Relaxed crystal structures

Ti6VO12 (P1), relaxed in HSE06:
{"group": "P1", "cell": {"a": 5.732, "b": 5.78, "c": 6.085, "alpha": 101.34, "beta": 98.89, "gamma": 99.4}, "sites": [["Ti", "1a", 0, 0, 0], ["Ti", "1a", 0.0821, 0.5651, 0.2548], ["Ti", "1a", 0.3072, 0.1685, 0.5227], ["Ti", "1a", 0.3906, 0.738, 0.7753], ["Ti", "1a", 0.5405, 0.2629, 0.051], ["Ti", "1a", 0.8468, 0.4706, 0.7167], ["V", "1a", 0.6924, 0.8672, 0.3851], ["O", "1a", 0.01, 0.9574, 0.3114], ["O", "1a", 0.1045, 0.4451, 0.5666], ["O", "1a", 0.1169, 0.6916, 0.9714], ["O", "1a", 0.2508, 0.0512, 0.8107], ["O", "1a", 0.2802, 0.2814, 0.2073], ["O", "1a", 0.3745, 0.7796, 0.4522], ["O", "1a", 0.5167, 0.4441, 0.8181], ["O", "1a", 0.6073, 0.9511, 0.0674], ["O", "1a", 0.6554, 0.1925, 0.5105], ["O", "1a", 0.7318, 0.5384, 0.2614], ["O", "1a", 0.7872, 0.7889, 0.7092], ["O", "1a", 0.8803, 0.2795, 0.9513]]}

Al6WO12 (R-3), relaxed in HSE06:
{"group": "R-3", "cell": {"a": 4.753, "c": 25.794}, "sites": [["W", "3a", 0, 0, 0], ["Al", "6c", 0, 0, 0.156], ["Al", "6c", 0, 0, 0.2566], ["Al", "6c", 0, 0, 0.4217], ["O", "18f", 0.3225, 0.9898, 0.0431], ["O", "18f", 0.3621, 0.3387, 0.1248]]}

Al6TcO12 (R-3), relaxed in HSE06:
{"group": "R-3", "cell": {"a": 4.752, "c": 25.604}, "sites": [["Tc", "3a", 0, 0, 0], ["Al", "6c", 0, 0, 0.1559], ["Al", "6c", 0, 0, 0.2574], ["Al", "6c", 0, 0, 0.4211], ["O", "18f", 0.3207, 0.9889, 0.0428], ["O", "18f", 0.362, 0.3386, 0.1245]]}

Al6TeO12 (R-3), relaxed in HSE06:
{"group": "R-3", "cell": {"a": 4.757, "c": 25.712}, "sites": [["Te", "3a", 0, 0, 0], ["Al", "6c", 0, 0, 0.1559], ["Al", "6c", 0, 0, 0.2569], ["Al", "6c", 0, 0, 0.4216], ["O", "18f", 0.325, 0.99, 0.0429], ["O", "18f", 0.3635, 0.3401, 0.1248]]}

LiMn6O12 (P2/m), relaxed in HSE06:
{"group": "P2/m", "cell": {"a": 4.483, "b": 8.524, "c": 4.516, "beta": 91.73}, "sites": [["Li", "1d", 0.5, 0, 0], ["Mn", "1a", 0, 0, 0], ["Mn", "2i", 0, 0.3351, 0], ["Mn", "1h", 0.5, 0.5, 0.5], ["Mn", "2l", 0.5, 0.1709, 0.5], ["O", "2m", 0.2856, 0, 0.3237], ["O", "4o", 0.2914, 0.3285, 0.3162], ["O", "2n", 0.8091, 0.5, 0.1704], ["O", "4o", 0.7818, 0.1602, 0.1772]]}

Al6MoO12 (R-3), relaxed in HSE06:
{"group": "R-3", "cell": {"a": 4.752, "c": 25.722}, "sites": [["Mo", "3a", 0, 0, 0], ["Al", "6c", 0, 0, 0.1559], ["Al", "6c", 0, 0, 0.257], ["Al", "6c", 0, 0, 0.4215], ["O", "18f", 0.3214, 0.9894, 0.0429], ["O", "18f", 0.3621, 0.3386, 0.1247]]}

Al6WO12 (R-3), relaxed in HSE06:
{"group": "R-3", "cell": {"a": 4.751, "c": 51.569}, "sites": [["W", "6c", 0, 0, 0.0413], ["Al", "6c", 0, 0, 0.1198], ["Al", "6c", 0, 0, 0.1714], ["Al", "6c", 0, 0, 0.2479], ["Al", "6c", 0, 0, 0.3331], ["Al", "6c", 0, 0, 0.4131], ["Al", "6c", 0, 0, 0.4632], ["O", "18f", 0.3294, 0.9982, 0.0199], ["O", "18f", 0.6773, 0.0088, 0.0629], ["O", "18f", 0.6382, 0.6606, 0.1038], ["O", "18f", 0.6942, -0.0006, 0.1457]]}

Al6WO12 (P-1), relaxed in HSE06:
{"group": "P-1", "cell": {"a": 5.316, "b": 5.495, "c": 6.455, "alpha": 89.76, "beta": 76.41, "gamma": 70.79}, "sites": [["W", "1a", 0, 0, 0], ["Al", "2i", 0.3903, 0.2064, 0.6682], ["Al", "2i", 0.0323, 0.7409, 0.5127], ["Al", "2i", 0.3349, 0.4018, 0.1655], ["O", "2i", 0.2551, 0.1852, 0.9669], ["O", "2i", 0.6244, 0.3699, 0.647], ["O", "2i", 0.9558, 0.5297, 0.3161], ["O", "2i", 0.2948, 0.6849, 0.9763], ["O", "2i", 0.6357, 0.8575, 0.6224], ["O", "2i", 0.94, 0.0141, 0.3061]]}

Al6WO12 (R32), relaxed in HSE06:
{"group": "R32", "cell": {"a": 4.752, "c": 51.59}, "sites": [["W", "6c", 0, 0, 0.3957], ["Al", "6c", 0, 0, 0.0245], ["Al", "6c", 0, 0, 0.3154], ["Al", "6c", 0, 0, 0.2326], ["Al", "6c", 0, 0, 0.1065], ["Al", "6c", 0, 0, 0.1825], ["Al", "6c", 0, 0, 0.4741], ["O", "9d", 0.3088, 0, 0], ["O", "9e", 0.305, 0, 0.5], ["O", "18f", -0.0003, 0.6557, 0.0409], ["O", "18f", 0.6659, 0.6768, 0.0839], ["O", "18f", 0.356, 0.3274, 0.1248]]}
